Relaxed structures: Cmc21 ZrGeTe4(010) on P-4m2 AlGaAs2(100) [zincblende (110)]

1 cell of ZrGeTe4(010) on 2 of AlGaAs2(100), with [100] along [010]; the film is strained by +2.3% and +0.0% in the plane and −0.8% along its normal. The learned potential PET-MAD placed the film on the substrate, for up to three pairs of terminations. DFT then relaxed up to 6 Å on each side of the interface, with the rest of the substrate held and the rest of the film rigid, and the same atoms of each slab alone.

The interface (12 Al, 24 As, 12 Ga, 6 Ge, 24 Te and 6 Zr atoms), relaxed in r2SCAN+rVV10:
84
Lattice="3.9959 0 0 0 11.3438 0 0 0 60.48" pbc="T T F"
As 1.995 4.082 6.702
As 1.995 9.754 6.702
Ga 3.993 5.254 7.394
Ga 3.993 10.925 7.394
Al 1.998 2.847 8.833
Al 1.998 8.518 8.833
As 3.994 1.431 8.951
As 3.994 7.103 8.951
As 2.001 4.216 10.905
Ga 0.004 5.654 10.949
As 2.001 9.888 10.905
Ga 0.004 11.325 10.949
As 0 1.421 12.927
Al 1.998 2.836 12.927
As 0 7.093 12.927
Al 1.998 8.508 12.927
Ga 0 0 14.925
As 1.998 4.251 14.925
Ga 0 5.672 14.925
As 1.998 9.923 14.925
As 0 1.421 16.923
Al 1.998 2.836 16.923
As 0 7.093 16.923
Al 1.998 8.508 16.923
Ga 0 0 18.921
As 1.998 4.251 18.921
Ga 0 5.672 18.921
As 1.998 9.923 18.921
As 0 1.421 20.919
Al 1.998 2.836 20.919
As 0 7.093 20.919
Al 1.998 8.508 20.919
Ga 0 0 22.917
As 1.998 4.251 22.917
Ga 0 5.672 22.917
As 1.998 9.923 22.917
As 3.986 1.475 24.87
As 0.012 7.028 24.945
Al 2.006 8.434 24.861
Al 1.994 2.904 24.989
Ga 3.975 11.248 26.711
As 1.976 9.867 26.832
As 2.054 4.303 27.06
Ga 0.039 5.78 27.104
As 0.055 1.392 28.636
Al 1.894 8.325 28.732
Al 1.995 2.778 29.01
As 3.912 7.023 29.214
Te 1.128 11.029 30.362
Te 1.3 3.118 31.587
Te 3.006 9.071 32.144
Zr 3.135 0.892 32.304
Te 3.122 5.743 33.659
Ge 1.058 8.778 33.913
Te 1.123 0.122 34.402
Ge 3.126 3.137 34.394
Zr 1.11 6.552 35.692
Te 1.122 3.51 36.201
Te 3.117 8.626 36.546
Te 3.119 6.218 37.852
Te 3.116 0.546 38.438
Te 3.117 2.956 39.741
Te 1.12 9.175 40.093
Zr 1.119 0.886 40.618
Te 1.119 5.704 41.699
Ge 3.116 8.786 41.846
Ge 1.121 3.119 42.505
Te 3.117 0.03 42.651
Zr 3.12 6.561 43.732
Te 3.12 3.51 44.26
Te 1.119 8.626 44.605
Te 1.121 6.218 45.911
Te 1.118 0.546 46.497
Te 1.119 2.956 47.8
Te 3.118 9.175 48.152
Zr 3.117 0.886 48.677
Te 3.118 5.67 49.711
Ge 1.117 8.771 49.889
Ge 3.123 3.09 50.55
Te 1.118 0.008 50.7
Zr 1.122 6.562 51.736
Te 1.124 3.482 52.3
Te 3.118 8.612 52.648
Te 3.123 6.154 53.852

The strained slab of Cmc21 ZrGeTe4(010) alone (6 Ge, 24 Te and 6 Zr atoms), relaxed in r2SCAN+rVV10:
36
Lattice="3.9959 0 0 0 11.3438 0 0 0 38.4" pbc="T T F"
Te 1.132 0.466 7.477
Te 1.132 2.905 8.696
Te 3.129 9.14 9.062
Zr 3.131 0.859 9.628
Te 3.129 5.653 10.67
Ge 1.131 8.721 10.813
Ge 3.13 3.063 11.481
Te 1.132 11.308 11.647
Zr 1.131 6.528 12.696
Te 1.132 3.471 13.227
Te 3.128 8.587 13.572
Te 3.13 6.18 14.878
Te 3.126 0.507 15.464
Te 3.127 2.918 16.767
Te 1.131 9.136 17.119
Zr 1.129 0.847 17.644
Te 1.13 5.665 18.726
Ge 3.127 8.748 18.873
Ge 1.131 3.08 19.532
Te 3.127 11.335 19.677
Zr 3.131 6.522 20.759
Te 3.13 3.471 21.287
Te 1.13 8.587 21.632
Te 1.132 6.18 22.937
Te 1.128 0.507 23.524
Te 1.129 2.918 24.827
Te 3.129 9.136 25.178
Zr 3.127 0.847 25.703
Te 3.128 5.631 26.737
Ge 1.127 8.732 26.915
Ge 3.133 3.052 27.576
Te 1.129 11.313 27.726
Zr 1.132 6.523 28.762
Te 1.134 3.443 29.326
Te 3.128 8.573 29.675
Te 3.133 6.115 30.878

The interface (12 Al, 24 As, 12 Ga, 6 Ge, 24 Te and 6 Zr atoms), relaxed in r2SCAN+rVV10:
84
Lattice="3.9959 0 0 0 11.3438 0 0 0 61.44" pbc="T T F"
As 3.987 1.241 6.798
As 3.987 6.913 6.798
Al 1.989 2.427 7.455
Al 1.989 8.099 7.455
Ga 0 0.022 8.945
Ga 0 5.694 8.945
As 1.997 4.26 9.037
As 1.997 9.932 9.037
As 3.993 1.405 11.012
Al 1.996 2.828 11.037
As 3.993 7.076 11.012
Al 1.996 8.499 11.037
Ga 0 0 13.023
As 1.998 4.251 13.023
Ga 0 5.672 13.023
As 1.998 9.923 13.023
As 0 1.421 15.021
Al 1.998 2.836 15.021
As 0 7.093 15.021
Al 1.998 8.508 15.021
Ga 0 0 17.019
As 1.998 4.251 17.019
Ga 0 5.672 17.019
As 1.998 9.923 17.019
As 0 1.421 19.017
Al 1.998 2.836 19.017
As 0 7.093 19.017
Al 1.998 8.508 19.017
Ga 0 0 21.015
As 1.998 4.251 21.015
Ga 0 5.672 21.015
As 1.998 9.923 21.015
As 0 1.421 23.013
Al 1.998 2.836 23.013
As 0 7.093 23.013
Al 1.998 8.508 23.013
As 1.999 4.233 25.03
Ga 0.001 5.661 24.987
As 1.999 9.9 25.034
Ga 0.001 11.326 24.992
As 3.995 1.41 26.992
As 0 7.125 26.979
Al 1.997 2.827 27.062
Al 1.998 8.554 27.112
Ga 3.995 5.289 28.524
Ga 0 11.024 28.706
As 1.997 4.097 29.191
As 1.998 9.746 29.246
Te 0.003 1.479 31.168
Te 0.003 10.475 32.593
Te 2.001 4.247 32.881
Zr 2 1.183 33.413
Te 2 7.734 34.483
Ge 0.003 4.66 34.629
Ge 2.001 10.328 35.3
Te 0.003 2.061 35.432
Zr 0.002 6.856 36.513
Te 0.003 9.915 37.049
Te 1.999 4.799 37.394
Te 2.001 7.207 38.7
Te 1.997 1.535 39.286
Te 1.998 10.469 40.589
Te 0.002 4.251 40.941
Zr 0 1.196 41.466
Te 0.001 7.721 42.548
Ge 1.998 4.639 42.695
Ge 0.002 10.306 43.354
Te 1.998 2.052 43.499
Zr 2.002 6.865 44.581
Te 2.001 9.915 45.109
Te 0.001 4.799 45.454
Te 0.003 7.207 46.759
Te 3.995 1.535 47.346
Te 0 10.469 48.649
Te 2 4.251 49
Zr 1.998 1.196 49.525
Te 1.999 7.755 50.559
Ge 3.994 4.654 50.737
Ge 2.004 10.335 51.398
Te 0 2.074 51.548
Zr 0.003 6.863 52.585
Te 0.005 9.943 53.148
Te 1.999 4.813 53.497
Te 2.004 7.271 54.7
